Relaxed structures: Pm-3m PrB6(111) on Fm-3m TiN(100)

3 cells of PrB6(111) on 10 of TiN(100), with [10-1] along [011]; the film is strained by +2.4% and −1.5% in the plane and −0.2% along its normal. The learned potential PET-MAD placed the film on the substrate, for up to three pairs of terminations. DFT then relaxed up to 6 Å on each side of the interface, with the rest of the substrate held and the rest of the film rigid, and the same atoms of each slab alone.

The interface (90 B, 60 N, 15 Pr and 60 Ti atoms), relaxed in r2SCAN+rVV10:
225
Lattice="-5.9858 0 0 -2.9929 -14.9645 0 0 0 38.4" pbc="T T F"
N -5.984 -11.972 7.569
N -2.991 -11.972 7.569
N -5.984 -8.979 7.569
N -2.991 -8.979 7.569
N -5.984 -5.986 7.569
N -2.991 -5.986 7.569
N -5.984 -2.993 7.569
N -2.991 -2.993 7.569
N -5.984 0 7.569
N -2.991 0 7.569
Ti -7.482 -13.471 7.752
Ti -4.489 -13.471 7.752
Ti -7.482 -10.478 7.752
Ti -4.489 -10.478 7.752
Ti -4.489 -7.485 7.752
Ti -1.496 -7.485 7.752
Ti -4.489 -4.492 7.752
Ti -1.496 -4.492 7.752
Ti -4.489 -1.499 7.752
Ti -1.496 -1.499 7.752
N -7.482 -13.47 9.733
N -4.49 -13.47 9.733
N -7.482 -10.477 9.733
N -4.49 -10.477 9.733
N -4.49 -7.484 9.733
N -1.497 -7.484 9.733
N -4.49 -4.491 9.733
N -1.497 -4.491 9.733
N -4.49 -1.498 9.733
N -1.497 -1.498 9.733
Ti -5.988 -11.974 9.753
Ti -2.995 -11.974 9.753
Ti -5.988 -8.981 9.753
Ti -2.995 -8.981 9.753
Ti -5.988 -5.988 9.753
Ti -2.995 -5.988 9.753
Ti -5.988 -2.995 9.753
Ti -2.995 -2.995 9.753
Ti -2.995 -0.002 9.753
Ti -0.002 -0.002 9.753
Ti -7.485 -13.468 11.833
Ti -4.492 -13.468 11.833
Ti -7.485 -10.475 11.833
Ti -4.492 -10.475 11.833
Ti -4.492 -7.482 11.833
Ti -1.499 -7.482 11.833
Ti -4.492 -4.49 11.833
Ti -1.499 -4.49 11.833
Ti -4.492 -1.497 11.833
Ti -1.499 -1.497 11.833
N -5.986 -11.973 11.862
N -2.993 -11.973 11.862
N -5.986 -8.98 11.862
N -2.993 -8.98 11.862
N -5.986 -5.987 11.862
N -2.993 -5.987 11.862
N -5.986 -2.994 11.862
N -2.993 -2.994 11.862
N -2.993 -0.001 11.862
N 0 -0.001 11.862
N -4.491 -13.462 13.946
N -4.491 -7.49 13.916
N -1.498 -7.494 13.932
N -4.491 -4.492 13.931
N -1.499 -4.495 13.939
N -4.491 -1.498 13.928
N -1.498 -1.495 13.909
Ti -5.987 -14.959 13.977
Ti -2.995 -14.96 13.976
N -7.484 -13.463 13.96
Ti -5.992 -11.967 14.004
Ti -2.991 -11.968 14.004
N -7.484 -10.485 13.983
N -4.491 -10.486 13.969
Ti -5.99 -9.001 13.993
Ti -2.992 -9.002 13.994
Ti -5.99 -5.99 13.964
Ti -2.993 -5.991 13.964
Ti -5.99 -2.998 13.967
Ti -2.992 -2.997 13.968
Ti -4.491 -7.489 16.012
Ti -1.497 -7.471 16.045
Ti -4.493 -4.493 16.044
Ti -4.491 -1.515 16.038
Ti -1.499 -1.529 15.999
Ti -7.483 -13.449 16.116
Ti -4.492 -13.441 16.062
Ti -7.485 -10.513 16.107
Ti -4.49 -10.509 16.13
N -5.989 -8.992 16.104
N -2.993 -8.991 16.102
N -5.99 -5.989 16.057
N -2.992 -5.988 16.056
Ti -1.497 -4.497 16.069
N -5.985 -3.006 16.074
N -2.998 -3.007 16.075
N -5.984 -0.002 16.069
N -2.998 -0.002 16.069
N -5.989 -11.98 16.162
N -2.993 -11.981 16.162
N -4.491 -7.473 18.008
N -1.498 -1.528 17.97
Ti -5.983 -8.874 18.104
Ti -2.999 -8.876 18.102
N -1.499 -7.467 18.143
Ti -5.955 -6.007 18.117
Ti -3.028 -6.009 18.116
N -4.491 -4.464 18.122
Ti -5.983 -2.985 18.11
Ti -2.998 -2.986 18.109
Ti -2.946 -0.057 18.082
Ti -0.051 -0.057 18.083
N -7.485 -13.577 18.23
N -4.491 -13.48 18.188
N -4.491 -1.514 18.176
Ti -5.966 -12.024 18.283
Ti -3.014 -12.03 18.283
N -7.484 -10.455 18.309
N -4.491 -10.439 18.346
N -1.499 -4.518 18.28
B -7.483 -10.608 19.905
B -4.494 -5.671 20.377
B -5.337 -7.089 20.466
B -3.65 -7.088 20.466
B -0.674 -2.05 20.534
B -2.329 -2.048 20.535
B -1.501 -0.607 20.479
B -8.298 -12.015 20.611
B -6.673 -12.017 20.609
Pr -1.501 -4.822 20.941
Pr -7.484 -14.868 21.027
Pr -4.494 -10 20.963
B -7.485 -9.273 21.088
B -4.493 -14.205 21.349
B -6.6 -7.766 21.276
B -2.386 -7.768 21.274
B -4.493 -4.282 21.277
B -5.376 -2.756 21.301
B -3.612 -2.756 21.3
B -5.379 -12.695 21.386
B -3.607 -12.693 21.388
B -6.603 -8.863 22.67
B -2.383 -8.863 22.671
B -1.502 -7.332 22.735
B -5.383 -3.808 22.74
B -3.603 -3.806 22.74
B -5.379 -13.752 22.816
B -3.607 -13.753 22.815
B -4.494 -12.26 22.846
B -4.495 -2.297 22.775
Pr -4.492 -6.622 23.215
Pr -1.498 -1.598 23.241
Pr -7.485 -11.629 23.303
B -8.374 -14.407 23.744
B -6.6 -14.406 23.744
B -5.386 -9.431 23.698
B -3.601 -9.431 23.698
B -1.502 -5.991 23.732
B -6.598 -4.451 23.706
B -2.389 -4.45 23.705
B -4.495 -10.93 23.781
B -4.495 -0.967 23.754
B -4.494 -8.884 25.134
B -1.501 -3.923 25.14
B -7.487 -13.901 25.175
B -5.385 -10.398 25.172
B -3.604 -10.399 25.171
B -6.599 -5.441 25.155
B -2.39 -5.441 25.157
B -5.381 -0.447 25.18
B -3.609 -0.448 25.178
Pr -4.495 -13.228 25.615
Pr -7.488 -8.24 25.615
Pr -4.495 -3.251 25.615
B -7.486 -12.553 26.13
B -6.602 -11.053 26.122
B -2.389 -11.052 26.122
B -4.494 -7.564 26.13
B -5.382 -6.064 26.122
B -3.609 -6.064 26.122
B -1.501 -2.576 26.13
B -2.389 -1.076 26.122
B -0.616 -1.076 26.122
B -8.378 -12.052 27.568
B -6.6 -12.051 27.57
B -7.491 -10.54 27.561
B -5.385 -7.064 27.568
B -3.607 -7.063 27.57
B -4.498 -5.552 27.561
B -2.392 -2.075 27.568
B -0.614 -2.075 27.57
B -1.505 -0.564 27.561
Pr -7.484 -14.882 27.977
Pr -4.491 -9.894 27.977
Pr -1.498 -4.906 27.977
B -4.496 -14.187 28.546
B -5.372 -12.696 28.535
B -3.619 -12.699 28.534
B -7.489 -9.199 28.546
B -6.612 -7.71 28.534
B -2.379 -7.708 28.535
B -4.496 -4.21 28.546
B -5.372 -2.72 28.535
B -3.619 -2.722 28.534
B -5.365 -13.674 30.023
B -3.623 -13.676 30.024
B -4.494 -12.197 30.012
B -6.616 -8.688 30.024
B -2.372 -8.686 30.023
B -1.501 -7.209 30.012
B -5.365 -3.698 30.023
B -3.623 -3.699 30.024
B -4.494 -2.221 30.012
Pr -7.498 -11.526 30.337
Pr -4.505 -6.538 30.337
Pr -1.512 -1.549 30.337
B -8.297 -14.353 30.741
B -6.675 -14.352 30.747
B -4.49 -10.753 30.741
B -5.304 -9.365 30.741
B -3.682 -9.364 30.747
B -1.498 -5.765 30.741
B -6.675 -4.375 30.747
B -2.311 -4.377 30.741
B -4.49 -0.776 30.741

The strained slab of Pm-3m PrB6(111) alone (90 B and 15 Pr atoms), relaxed in r2SCAN+rVV10:
105
Lattice="-5.9858 0 0 -2.9929 -14.9645 0 0 0 24" pbc="T T F"
B -8.295 -12.181 6.902
B -6.673 -12.181 6.903
B -7.485 -10.78 6.906
B -5.302 -7.193 6.902
B -3.68 -7.193 6.903
B -4.492 -5.792 6.906
B -2.309 -2.205 6.902
B -0.688 -2.205 6.903
B -1.499 -0.804 6.906
Pr -4.494 -9.99 7.391
Pr -1.501 -5.002 7.391
Pr -4.494 -0.014 7.391
B -4.491 -14.344 7.685
B -5.365 -12.841 7.655
B -3.617 -12.841 7.656
B -7.484 -9.356 7.685
B -6.61 -7.853 7.656
B -2.372 -7.853 7.655
B -4.491 -4.367 7.685
B -5.365 -2.865 7.655
B -3.617 -2.865 7.656
B -5.377 -13.822 9.133
B -3.604 -13.822 9.132
B -4.491 -12.317 9.116
B -6.597 -8.834 9.132
B -2.385 -8.834 9.133
B -1.498 -7.329 9.116
B -5.378 -3.846 9.133
B -3.604 -3.846 9.132
B -4.491 -2.341 9.116
Pr -7.481 -11.637 9.687
Pr -4.488 -6.649 9.687
Pr -1.495 -1.661 9.687
B -8.372 -14.451 10.093
B -6.597 -14.451 10.094
B -4.492 -10.984 10.102
B -5.379 -9.463 10.093
B -3.604 -9.463 10.094
B -1.499 -5.996 10.102
B -6.597 -4.475 10.094
B -2.386 -4.475 10.093
B -4.492 -1.008 10.102
B -7.484 -13.943 11.53
B -5.377 -10.467 11.538
B -3.607 -10.467 11.537
B -4.491 -8.955 11.53
B -6.6 -5.478 11.537
B -2.384 -5.478 11.538
B -1.498 -3.967 11.53
B -5.377 -0.49 11.538
B -3.607 -0.49 11.537
Pr -4.492 -13.275 11.984
Pr -7.485 -8.287 11.984
Pr -4.492 -3.299 11.984
B -7.484 -12.6 12.499
B -6.599 -11.1 12.491
B -2.387 -11.1 12.49
B -4.491 -7.612 12.499
B -5.38 -6.112 12.49
B -3.606 -6.112 12.491
B -1.498 -2.624 12.499
B -2.387 -1.123 12.49
B -0.613 -1.124 12.491
B -8.376 -12.099 13.937
B -6.597 -12.099 13.938
B -7.488 -10.588 13.93
B -5.383 -7.111 13.937
B -3.604 -7.11 13.938
B -4.495 -5.6 13.93
B -2.39 -2.123 13.937
B -0.611 -2.122 13.938
B -1.502 -0.612 13.93
Pr -7.482 -14.93 14.345
Pr -4.489 -9.942 14.345
Pr -1.496 -4.954 14.345
B -4.493 -14.235 14.915
B -5.369 -12.744 14.904
B -3.617 -12.746 14.902
B -7.486 -9.246 14.915
B -6.61 -7.758 14.902
B -2.377 -7.756 14.904
B -4.493 -4.258 14.915
B -5.369 -2.768 14.904
B -3.617 -2.77 14.902
B -5.362 -13.722 16.392
B -3.621 -13.724 16.392
B -4.491 -12.245 16.38
B -6.614 -8.735 16.392
B -2.369 -8.734 16.392
B -1.498 -7.257 16.38
B -5.362 -3.745 16.392
B -3.621 -3.747 16.392
B -4.491 -2.269 16.38
Pr -7.496 -11.573 16.705
Pr -4.503 -6.585 16.705
Pr -1.51 -1.597 16.705
B -8.294 -14.401 17.11
B -6.672 -14.399 17.116
B -4.488 -10.8 17.11
B -5.301 -9.413 17.11
B -3.679 -9.411 17.116
B -1.495 -5.812 17.11
B -6.672 -4.423 17.116
B -2.309 -4.425 17.11
B -4.488 -0.824 17.11
